Relaxed point defects in Cu2GeS3 (Cc)

Each is one defect in a periodic cell, named by the atoms that it adds and removes. Nearby atoms may have rearranged, and its site needn't be the most stable one. Unless it was free, the lattice is the bulk crystal's, which may come from another functional.

Ga in place of one Ge atom (Cu32GaGe15S48, charge -1), relaxed in r2SCAN:
96
Lattice="12.8448 0 0.0032 -4.2081 0 12.1795 6.4224 -11.2122 0.0016" pbc="T T T"
Cu 6.419 -10.256 0.012
Cu 9.659 -8.428 0.01
Cu 16.087 -8.444 0.008
Cu 9.637 -4.659 0.004
Cu 3.212 -4.65 0.014
Cu 6.449 -2.824 0.007
Ga 6.528 -6.604 0.133
Ge 12.948 -6.587 0.13
Ge 3.304 -0.972 0.129
Ge 9.733 -0.983 0.13
S 8.574 -10.282 0.808
S 14.999 -10.297 0.82
S 5.375 -8.397 0.774
S 11.824 -8.381 0.769
S 15.07 -6.556 0.759
S 8.66 -6.547 0.767
S 5.369 -4.675 0.827
S 11.795 -4.685 0.816
S 2.173 -2.762 0.769
S 8.603 -2.775 0.764
S 11.856 -0.96 0.76
S 5.427 -0.938 0.761
Cu 5.393 -8.392 3.037
Cu 11.822 -8.377 3.048
Cu 8.577 -6.563 3.038
Cu 15.016 -6.56 3.049
Cu 2.193 -2.779 3.047
Cu 8.606 -2.786 3.043
Cu 5.369 -0.954 3.049
Cu 11.796 -0.955 3.048
Ge 5.461 -4.62 3.115
Ge 8.671 -10.223 3.153
Ge 15.104 -10.238 3.161
Ge 11.888 -4.637 3.157
S 10.794 -10.265 3.804
S 17.217 -10.278 3.819
S 7.544 -8.442 3.821
S 13.977 -8.446 3.817
S 7.573 -4.667 3.808
S 14.01 -4.665 3.809
S 4.342 -2.839 3.826
S 10.764 -2.844 3.814
S 4.332 -6.531 3.855
S 10.728 -6.528 3.861
S 1.11 -0.923 3.858
S 7.529 -0.928 3.858
Cu 4.318 -10.268 6.099
Cu 10.74 -10.259 6.094
Cu 7.554 -8.438 6.094
Cu 13.981 -8.437 6.097
Cu 1.107 -4.656 6.096
Cu 7.524 -4.655 6.094
Cu 4.346 -2.83 6.099
Cu 10.766 -2.837 6.093
Ge 4.408 -6.576 6.191
Ge 10.844 -6.584 6.198
Ge 1.204 -0.977 6.202
Ge 7.622 -0.979 6.204
S 6.475 -10.294 6.906
S 12.898 -10.292 6.908
S 3.296 -8.375 6.853
S 9.711 -8.37 6.861
S 6.528 -6.555 6.854
S 12.956 -6.555 6.859
S 3.267 -4.681 6.907
S 9.685 -4.691 6.908
S 0.077 -2.767 6.862
S 6.499 -2.767 6.864
S 9.742 -0.955 6.857
S 3.323 -0.945 6.854
Cu 3.3 -8.38 9.135
Cu 9.717 -8.379 9.141
Cu 6.47 -6.558 9.145
Cu 12.904 -6.554 9.147
Cu 0.09 -2.779 9.144
Cu 6.497 -2.775 9.14
Cu 3.275 -0.958 9.144
Cu 9.688 -0.952 9.147
Ge 6.571 -10.234 9.258
Ge 13.001 -10.226 9.263
Ge 3.34 -4.661 9.261
Ge 9.788 -4.632 9.257
S 8.696 -10.268 9.893
S 15.121 -10.263 9.903
S 5.446 -8.448 9.913
S 11.868 -8.439 9.909
S 2.219 -6.52 9.943
S 5.472 -4.655 9.892
S 11.905 -4.662 9.908
S 2.244 -2.842 9.909
S 8.654 -2.842 9.902
S 8.632 -6.525 9.957
S -0.996 -0.923 9.957
S 5.431 -0.915 9.959
Cu 8.642 -10.262 12.18
Cu 8.662 -2.837 12.177
